Relaxed structures from a DFT study of SiF3 adsorbed on Co/Si-terminated CoSi(100)

They can include metastable forms and reference structures, such as a clean host or a free molecule. Learned potentials proposed many of the starting structures, and made any amorphous part.

A slab (Co48F3Si49), relaxed in rev-vdW-DF2 with the first 48 atoms held:
100
Lattice="12.4992 0 0 -3.1248 9.3744 0 0 0 25" pbc="T T F"
Co 0 2.219 6
Co 6.25 2.219 6
Co 3.125 5.344 6
Co 9.374 5.344 6
Co 0 8.469 6
Co 6.25 8.469 6
Si 0.983 0 6.055
Si 7.232 0 6.055
Si 4.107 3.125 6.055
Si 10.357 3.125 6.055
Si 0.983 6.25 6.055
Si 7.232 6.25 6.055
Si 4.687 0.58 6.874
Si 10.937 0.58 6.874
Co 2.468 1.562 6.929
Co 8.718 1.562 6.929
Si 1.562 3.704 6.874
Si 7.812 3.704 6.874
Co -0.657 4.687 6.929
Co 5.593 4.687 6.929
Si -1.562 6.829 6.874
Si 4.687 6.829 6.874
Co 2.468 7.812 6.929
Co 8.718 7.812 6.929
Co 4.687 2.468 8.21
Co 10.937 2.468 8.21
Co 1.562 5.593 8.21
Co 7.812 5.593 8.21
Co -1.562 8.718 8.21
Co 4.687 8.718 8.21
Si 0.58 1.562 8.264
Si 6.829 1.562 8.264
Si 3.704 4.687 8.264
Si 9.954 4.687 8.264
Si 0.58 7.812 8.264
Si 6.829 7.812 8.264
Co 5.344 0 9.139
Co 11.594 0 9.139
Si 3.125 0.983 9.084
Si 9.374 0.983 9.084
Co 2.219 3.125 9.139
Co 8.469 3.125 9.139
Si 0 4.107 9.084
Si 6.25 4.107 9.084
Co -0.906 6.25 9.139
Co 5.344 6.25 9.139
Si 3.125 7.232 9.084
Si 9.374 7.232 9.084
Co 0.012 2.218 10.428
Co 6.259 2.223 10.429
Co 3.134 5.34 10.416
Co 9.388 5.341 10.425
Co 0.013 8.463 10.43
Co 6.269 8.472 10.419
Si 7.236 0.001 10.482
Si 4.108 3.124 10.498
Si 10.358 3.124 10.495
Si 0.985 6.243 10.499
Si 7.232 6.253 10.492
Si -2.142 9.372 10.494
Si 4.698 0.563 11.308
Si 10.945 0.569 11.308
Co 2.486 1.533 11.312
Co 8.733 1.538 11.309
Si 1.574 3.697 11.305
Si 7.814 3.689 11.311
Co -0.634 4.66 11.316
Co 5.6 4.675 11.326
Si -1.557 6.816 11.307
Si 4.703 6.823 11.292
Co 2.485 7.782 11.313
Co 8.731 7.788 11.312
Co 4.74 2.477 12.616
Co 10.98 2.49 12.616
Co 1.629 5.616 12.628
Co 7.857 5.607 12.594
Co -1.518 8.736 12.611
Co 4.731 8.733 12.582
Si 0.607 1.542 12.844
Si 6.862 1.535 12.844
Si 9.976 4.667 12.838
Si 0.604 7.787 12.839
Si 3.75 4.655 12.872
Si 6.854 7.782 12.881
Co 2.219 3.066 13.404
Co 8.451 3.069 13.421
Co -0.916 6.192 13.416
Co 2.228 9.296 13.422
Co 8.457 9.322 13.414
Si 3.226 0.936 13.469
Si 9.466 0.935 13.47
Si 0.105 4.067 13.471
Si 6.337 4.088 13.509
Co 5.371 6.16 13.467
Si 3.258 7.178 13.461
Si 9.462 7.194 13.474
Si 5.518 6.405 15.672
F 5.248 7.911 16.193
F 6.967 6.06 16.295
F 4.488 5.507 16.527

A slab (Co48F3Si49), relaxed in rev-vdW-DF2 with the first 48 atoms held:
100
Lattice="12.4992 0 0 -3.1248 9.3744 0 0 0 25" pbc="T T F"
Co 0 2.219 6
Co 6.25 2.219 6
Co 3.125 5.344 6
Co 9.374 5.344 6
Co 0 8.469 6
Co 6.25 8.469 6
Si 0.983 0 6.055
Si 7.232 0 6.055
Si 4.107 3.125 6.055
Si 10.357 3.125 6.055
Si 0.983 6.25 6.055
Si 7.232 6.25 6.055
Si 4.687 0.58 6.874
Si 10.937 0.58 6.874
Co 2.468 1.562 6.929
Co 8.718 1.562 6.929
Si 1.562 3.704 6.874
Si 7.812 3.704 6.874
Co -0.657 4.687 6.929
Co 5.593 4.687 6.929
Si -1.562 6.829 6.874
Si 4.687 6.829 6.874
Co 2.468 7.812 6.929
Co 8.718 7.812 6.929
Co 4.687 2.468 8.21
Co 10.937 2.468 8.21
Co 1.562 5.593 8.21
Co 7.812 5.593 8.21
Co -1.562 8.718 8.21
Co 4.687 8.718 8.21
Si 0.58 1.562 8.264
Si 6.829 1.562 8.264
Si 3.704 4.687 8.264
Si 9.954 4.687 8.264
Si 0.58 7.812 8.264
Si 6.829 7.812 8.264
Co 5.344 0 9.139
Co 11.594 0 9.139
Si 3.125 0.983 9.084
Si 9.374 0.983 9.084
Co 2.219 3.125 9.139
Co 8.469 3.125 9.139
Si 0 4.107 9.084
Si 6.25 4.107 9.084
Co -0.906 6.25 9.139
Co 5.344 6.25 9.139
Si 3.125 7.232 9.084
Si 9.374 7.232 9.084
Co 0.014 2.216 10.425
Co 6.259 2.216 10.417
Co 3.138 5.338 10.43
Co 9.394 5.348 10.419
Co 0.012 8.467 10.428
Co 6.259 8.472 10.429
Si 0.984 -0.001 10.495
Si 7.233 0 10.498
Si 4.11 3.118 10.499
Si 10.357 3.129 10.492
Si 0.983 6.247 10.494
Si 7.236 6.25 10.482
Si 4.699 0.572 11.306
Si 10.939 0.565 11.311
Co 2.491 1.536 11.316
Co 8.725 1.55 11.326
Si 1.568 3.691 11.308
Si 7.829 3.699 11.292
Co -0.643 4.663 11.312
Co 5.61 4.657 11.313
Si -1.554 6.819 11.308
Si 4.698 6.813 11.308
Co 2.486 7.783 11.312
Co 8.734 7.788 11.309
Co 4.754 2.491 12.628
Co 10.982 2.483 12.594
Co 1.607 5.611 12.611
Co 7.856 5.609 12.582
Co -1.518 8.74 12.616
Co 4.74 8.727 12.616
Si 0.602 1.542 12.838
Si 3.729 4.662 12.839
Si 0.607 7.792 12.845
Si 6.862 7.785 12.844
Si 6.875 1.53 12.872
Si 9.978 4.658 12.88
Co 2.208 3.067 13.416
Co -0.918 6.197 13.414
Co 5.352 6.171 13.423
Co 2.219 9.316 13.405
Co 8.451 9.319 13.421
Si 3.23 0.943 13.472
Si 9.462 0.963 13.509
Co 8.495 3.036 13.467
Si 0.088 4.069 13.475
Si 6.383 4.054 13.461
Si 3.226 7.186 13.469
Si 9.466 7.185 13.47
Si 8.642 3.276 15.673
F 8.297 4.762 16.207
F 10.112 3.003 16.283
F 7.667 2.32 16.529

A slab (Co48F3Si49), relaxed in rev-vdW-DF2 with the first 48 atoms held:
100
Lattice="12.4992 0 0 -3.1248 9.3744 0 0 0 25" pbc="T T F"
Co 0 2.219 6
Co 6.25 2.219 6
Co 3.125 5.344 6
Co 9.374 5.344 6
Co 0 8.469 6
Co 6.25 8.469 6
Si 0.983 0 6.055
Si 7.232 0 6.055
Si 4.107 3.125 6.055
Si 10.357 3.125 6.055
Si 0.983 6.25 6.055
Si 7.232 6.25 6.055
Si 4.687 0.58 6.874
Si 10.937 0.58 6.874
Co 2.468 1.562 6.929
Co 8.718 1.562 6.929
Si 1.562 3.704 6.874
Si 7.812 3.704 6.874
Co -0.657 4.687 6.929
Co 5.593 4.687 6.929
Si -1.562 6.829 6.874
Si 4.687 6.829 6.874
Co 2.468 7.812 6.929
Co 8.718 7.812 6.929
Co 4.687 2.468 8.21
Co 10.937 2.468 8.21
Co 1.562 5.593 8.21
Co 7.812 5.593 8.21
Co -1.562 8.718 8.21
Co 4.687 8.718 8.21
Si 0.58 1.562 8.264
Si 6.829 1.562 8.264
Si 3.704 4.687 8.264
Si 9.954 4.687 8.264
Si 0.58 7.812 8.264
Si 6.829 7.812 8.264
Co 5.344 0 9.139
Co 11.594 0 9.139
Si 3.125 0.983 9.084
Si 9.374 0.983 9.084
Co 2.219 3.125 9.139
Co 8.469 3.125 9.139
Si 0 4.107 9.084
Si 6.25 4.107 9.084
Co -0.906 6.25 9.139
Co 5.344 6.25 9.139
Si 3.125 7.232 9.084
Si 9.374 7.232 9.084
Co 0.019 2.223 10.419
Co 6.263 2.213 10.43
Co 3.137 5.343 10.428
Co 9.384 5.348 10.429
Co 0.014 8.466 10.425
Co 6.259 8.465 10.416
Si 0.982 0.004 10.492
Si 4.108 3.122 10.494
Si 10.361 3.125 10.482
Si 0.984 6.249 10.495
Si 7.233 6.249 10.498
Si 4.11 9.368 10.499
Si 4.692 0.567 11.307
Si 10.953 0.574 11.292
Co 2.481 1.538 11.312
Co 8.735 1.532 11.313
Si 1.57 3.694 11.308
Si 7.823 3.688 11.308
Co -0.641 4.663 11.309
Co 5.611 4.658 11.312
Si -1.561 6.814 11.311
Si 4.699 6.822 11.305
Co 2.49 7.785 11.316
Co 8.725 7.8 11.326
Co 4.732 2.486 12.611
Co 10.981 2.484 12.582
Co 1.606 5.615 12.616
Co 7.864 5.602 12.616
Co -1.517 8.732 12.594
Co 4.754 8.741 12.628
Si 6.854 1.537 12.839
Si 3.732 4.667 12.844
Si 9.986 4.66 12.844
Si 0.602 7.791 12.838
Si 0.604 1.533 12.882
Si 6.875 7.779 12.872
Co 8.477 3.047 13.422
Co 2.207 3.073 13.414
Co -0.923 6.194 13.421
Co 5.344 6.191 13.404
Co 2.208 9.317 13.416
Si 3.213 0.944 13.474
Si 9.508 0.929 13.461
Si 0.092 4.06 13.47
Si 6.351 4.061 13.469
Si 3.23 7.192 13.471
Si 9.462 7.212 13.509
Co 8.495 9.284 13.467
Si 11.763 0.15 15.672
F 11.492 1.654 16.197
F -2.413 9.178 16.298
F 7.607 8.623 16.523

A slab (Co48F3Si49), relaxed in rev-vdW-DF2 with the first 48 atoms held:
100
Lattice="12.4992 0 0 -3.1248 9.3744 0 0 0 25" pbc="T T F"
Co 0 2.219 6
Co 6.25 2.219 6
Co 3.125 5.344 6
Co 9.374 5.344 6
Co 0 8.469 6
Co 6.25 8.469 6
Si 0.983 0 6.055
Si 7.232 0 6.055
Si 4.107 3.125 6.055
Si 10.357 3.125 6.055
Si 0.983 6.25 6.055
Si 7.232 6.25 6.055
Si 4.687 0.58 6.874
Si 10.937 0.58 6.874
Co 2.468 1.562 6.929
Co 8.718 1.562 6.929
Si 1.562 3.704 6.874
Si 7.812 3.704 6.874
Co -0.657 4.687 6.929
Co 5.593 4.687 6.929
Si -1.562 6.829 6.874
Si 4.687 6.829 6.874
Co 2.468 7.812 6.929
Co 8.718 7.812 6.929
Co 4.687 2.468 8.21
Co 10.937 2.468 8.21
Co 1.562 5.593 8.21
Co 7.812 5.593 8.21
Co -1.562 8.718 8.21
Co 4.687 8.718 8.21
Si 0.58 1.562 8.264
Si 6.829 1.562 8.264
Si 3.704 4.687 8.264
Si 9.954 4.687 8.264
Si 0.58 7.812 8.264
Si 6.829 7.812 8.264
Co 5.344 0 9.139
Co 11.594 0 9.139
Si 3.125 0.983 9.084
Si 9.374 0.983 9.084
Co 2.219 3.125 9.139
Co 8.469 3.125 9.139
Si 0 4.107 9.084
Si 6.25 4.107 9.084
Co -0.906 6.25 9.139
Co 5.344 6.25 9.139
Si 3.125 7.232 9.084
Si 9.374 7.232 9.084
Co 0.009 2.216 10.416
Co 6.263 2.216 10.425
Co 3.144 5.348 10.419
Co 9.388 5.338 10.43
Co 0.01 8.472 10.429
Co 6.262 8.467 10.428
Si 0.983 0 10.498
Si 7.233 -0.001 10.495
Si 4.107 3.129 10.492
Si 10.359 3.118 10.499
Si 7.232 6.247 10.494
Si 0.987 6.25 10.482
Si 4.689 0.565 11.311
Si 10.949 0.572 11.305
Co 8.74 1.536 11.316
Co 2.475 1.55 11.326
Si 1.579 3.699 11.292
Si 7.817 3.691 11.307
Co -0.64 4.657 11.313
Co 5.606 4.663 11.312
Si -1.551 6.813 11.308
Si 4.695 6.819 11.308
Co 2.484 7.788 11.309
Co 8.736 7.783 11.312
Co 4.732 2.482 12.594
Co 11.004 2.491 12.628
Co 1.607 5.609 12.582
Co 7.857 5.611 12.611
Co -1.51 8.727 12.616
Co 4.731 8.74 12.616
Si 6.851 1.542 12.838
Si 9.979 4.662 12.839
Si 0.612 7.785 12.844
Si 6.856 7.792 12.844
Si 0.625 1.53 12.872
Si 3.729 4.657 12.881
Co 8.458 3.067 13.416
Co -0.897 6.171 13.422
Co 5.332 6.197 13.414
Co 2.201 9.319 13.421
Co 8.469 9.316 13.404
Si 9.479 0.943 13.471
Si 3.212 0.963 13.509
Co 2.245 3.035 13.467
Si 0.133 4.054 13.461
Si 6.337 4.069 13.474
Si 3.217 7.185 13.47
Si 9.475 7.186 13.469
Si 2.386 3.277 15.672
F 2.133 4.786 16.192
F 3.826 2.912 16.304
F 1.34 2.393 16.521

A slab (Co48F3Si49), relaxed in rev-vdW-DF2 with the first 48 atoms held:
100
Lattice="12.4992 0 0 -3.1248 9.3744 0 0 0 25" pbc="T T F"
Co 0 2.219 6
Co 6.25 2.219 6
Co 3.125 5.344 6
Co 9.374 5.344 6
Co 0 8.469 6
Co 6.25 8.469 6
Si 0.983 0 6.055
Si 7.232 0 6.055
Si 4.107 3.125 6.055
Si 10.357 3.125 6.055
Si 0.983 6.25 6.055
Si 7.232 6.25 6.055
Si 4.687 0.58 6.874
Si 10.937 0.58 6.874
Co 2.468 1.562 6.929
Co 8.718 1.562 6.929
Si 1.562 3.704 6.874
Si 7.812 3.704 6.874
Co -0.657 4.687 6.929
Co 5.593 4.687 6.929
Si -1.562 6.829 6.874
Si 4.687 6.829 6.874
Co 2.468 7.812 6.929
Co 8.718 7.812 6.929
Co 4.687 2.468 8.21
Co 10.937 2.468 8.21
Co 1.562 5.593 8.21
Co 7.812 5.593 8.21
Co -1.562 8.718 8.21
Co 4.687 8.718 8.21
Si 0.58 1.562 8.264
Si 6.829 1.562 8.264
Si 3.704 4.687 8.264
Si 9.954 4.687 8.264
Si 0.58 7.812 8.264
Si 6.829 7.812 8.264
Co 5.344 0 9.139
Co 11.594 0 9.139
Si 3.125 0.983 9.084
Si 9.374 0.983 9.084
Co 2.219 3.125 9.139
Co 8.469 3.125 9.139
Si 0 4.107 9.084
Si 6.25 4.107 9.084
Co -0.906 6.25 9.139
Co 5.344 6.25 9.139
Si 3.125 7.232 9.084
Si 9.374 7.232 9.084
Co 0.012 2.218 10.428
Co 6.259 2.223 10.429
Co 3.134 5.34 10.416
Co 9.388 5.341 10.425
Co 0.013 8.463 10.43
Co 6.269 8.473 10.419
Si 7.236 0.001 10.482
Si 4.108 3.125 10.498
Si 10.358 3.124 10.495
Si 0.985 6.243 10.499
Si 7.232 6.254 10.492
Si -2.142 9.372 10.494
Si 4.698 0.563 11.308
Si 10.945 0.569 11.308
Co 2.486 1.533 11.312
Co 8.733 1.538 11.309
Si 1.574 3.697 11.305
Si 7.814 3.689 11.311
Co -0.634 4.66 11.316
Co 5.6 4.675 11.326
Si -1.557 6.816 11.307
Si 4.704 6.823 11.292
Co 2.485 7.782 11.313
Co 8.731 7.788 11.312
Co 4.74 2.477 12.616
Co 10.98 2.49 12.616
Co 1.629 5.616 12.628
Co 7.857 5.607 12.594
Co -1.518 8.736 12.611
Co 4.731 8.733 12.582
Si 0.607 1.543 12.844
Si 6.862 1.535 12.844
Si 9.976 4.667 12.838
Si 0.604 7.787 12.839
Si 3.75 4.655 12.872
Si 6.853 7.782 12.881
Co 2.219 3.066 13.404
Co 8.451 3.069 13.421
Co -0.917 6.192 13.415
Co 2.227 9.296 13.422
Co 8.457 9.322 13.414
Si 3.226 0.936 13.469
Si 9.466 0.935 13.47
Si 0.105 4.067 13.471
Si 6.337 4.087 13.509
Co 5.37 6.16 13.467
Si 3.258 7.179 13.461
Si 9.462 7.194 13.474
Si 5.513 6.404 15.672
F 5.252 7.912 16.192
F 6.956 6.048 16.301
F 4.473 5.514 16.523
